Relaxed structures: F-43m ZnTe(110) on P21/c SrNb2O6(010)

3 cells of ZnTe(110) on 1 of SrNb2O6(010), with [1-1-2] along [100]; the film is strained by +4.5% and +3.1% in the plane and −2.1% along its normal. The learned potential PET-MAD placed the film on the substrate, for up to three pairs of terminations. DFT then relaxed up to 6 Å on each side of the interface, with the rest of the substrate held and the rest of the film rigid, and the same atoms of each slab alone.

The strained slab of F-43m ZnTe(110) alone (27 Te and 27 Zn atoms), relaxed in r2SCAN+rVV10:
54
Lattice="7.6884 0 0 0.068 11.0025 0 0 0 30.24" pbc="T T F"
Te 4.853 1.804 6.584
Te 7.439 5.471 6.584
Te 2.336 9.139 6.584
Zn 2.6 0.647 7.271
Zn 5.185 4.314 7.269
Zn 0.084 7.981 7.271
Zn 6.067 0.926 8.756
Te 0.897 1.886 8.814
Zn 0.965 4.596 8.756
Te 3.484 5.552 8.814
Zn 3.55 8.262 8.756
Te 6.069 9.218 8.814
Zn 2.229 0.924 10.926
Te 4.759 1.875 10.901
Zn 4.816 4.591 10.927
Te 7.344 5.544 10.9
Zn 7.402 8.259 10.927
Te 2.243 9.211 10.9
Zn 6.063 0.931 13.012
Te 0.904 1.884 13.011
Zn 0.961 4.598 13.012
Te 3.489 5.551 13.011
Zn 3.546 8.266 13.012
Te 6.075 9.219 13.011
Zn 2.219 0.931 15.12
Te 4.748 1.884 15.118
Zn 4.805 4.598 15.12
Te 7.333 5.551 15.118
Zn 7.39 8.266 15.12
Te 2.231 9.219 15.118
Zn 6.063 0.931 17.227
Te 0.904 1.884 17.226
Zn 0.961 4.598 17.227
Te 3.489 5.551 17.226
Zn 3.546 8.266 17.227
Te 6.075 9.219 17.226
Zn 2.226 0.923 19.312
Te 4.758 1.875 19.34
Zn 4.812 4.591 19.312
Te 7.343 5.543 19.34
Zn 7.397 8.258 19.312
Te 2.24 9.21 19.34
Te 0.901 1.882 21.43
Te 3.486 5.55 21.43
Te 6.072 9.217 21.43
Zn 6.068 0.923 21.484
Zn 0.965 4.59 21.484
Zn 3.55 8.258 21.484
Zn 2.604 0.642 22.97
Zn 5.19 4.31 22.97
Zn 0.087 7.977 22.97
Te 4.857 1.795 23.657
Te 7.442 5.463 23.657
Te 2.34 9.13 23.657
